Relaxed crystal structures

Ba2Sb3 (P21/c), relaxed in r2SCAN+rVV10:
{"group": "P2_1/c", "cell": {"a": 6.969, "b": 13.516, "c": 15.881, "beta": 90.25}, "sites": [["Ba", "4e", 0.024, 0.2273, 0.2387], ["Ba", "4e", 0.2478, 0.6229, 0.0077], ["Ba", "4e", 0.2514, 0.126, 0.9922], ["Ba", "4e", 0.4731, 0.5246, 0.2446], ["Sb", "4e", 0.0007, 0.0205, 0.6683], ["Sb", "4e", 0.1024, 0.5484, 0.6581], ["Sb", "4e", 0.2416, 0.1162, 0.4197], ["Sb", "4e", 0.2599, 0.6336, 0.4287], ["Sb", "4e", 0.411, 0.7056, 0.6652], ["Sb", "4e", 0.4935, 0.2295, 0.6593]]}

Sr2Sn (Pnma), relaxed in r2SCAN+rVV10:
{"group": "Pnma", "cell": {"a": 8.367, "b": 5.364, "c": 10.054}, "sites": [["Sr", "4c", 0.0204, 0.25, 0.1816], ["Sr", "4c", 0.1567, 0.25, 0.5746], ["Sn", "4c", 0.2512, 0.25, 0.8946]]}

ScTe2 (Immm), relaxed in r2SCAN+rVV10:
{"group": "Immm", "cell": {"a": 3.978, "b": 5.927, "c": 13.742}, "sites": [["Sc", "4i", 0, 0, 0.3651], ["Te", "4g", 0, 0.2518, 0], ["Te", "4j", 0.5, 0, 0.2134]]}

ScTe2 (Pnma), relaxed in r2SCAN+rVV10:
{"group": "Pnma", "cell": {"a": 24.454, "b": 4.215, "c": 7.255}, "sites": [["Sc", "4c", 0.0599, 0.25, 0.5955], ["Sc", "4c", 0.3126, 0.25, 0.5439], ["Te", "4c", 0.3589, 0.25, 0.9317], ["Te", "4c", 0.1202, 0.25, 0.9356], ["Te", "4c", 0.2664, 0.25, 0.1618], ["Te", "4c", 1.0052, 0.25, 0.2551]]}

ZnAs (Pbca), relaxed in r2SCAN+rVV10:
{"group": "Pbca", "cell": {"a": 5.649, "b": 7.212, "c": 7.523}, "sites": [["Zn", "8c", 0.0368, 0.1152, 0.1333], ["As", "8c", 0.1373, 0.5742, 0.8987]]}

SrSi2 (Pnma), relaxed in r2SCAN+rVV10:
{"group": "Pnma", "cell": {"a": 8.527, "b": 6.475, "c": 11.094}, "sites": [["Sr", "4c", 0.0144, 0.25, 0.6979], ["Sr", "4c", 0.8415, 0.25, 0.0941], ["Si", "4c", 0.4297, 0.25, 0.0876], ["Si", "4c", 0.2006, 0.25, 0.9595], ["Si", "8d", 0.1977, 0.0656, 0.1452]]}
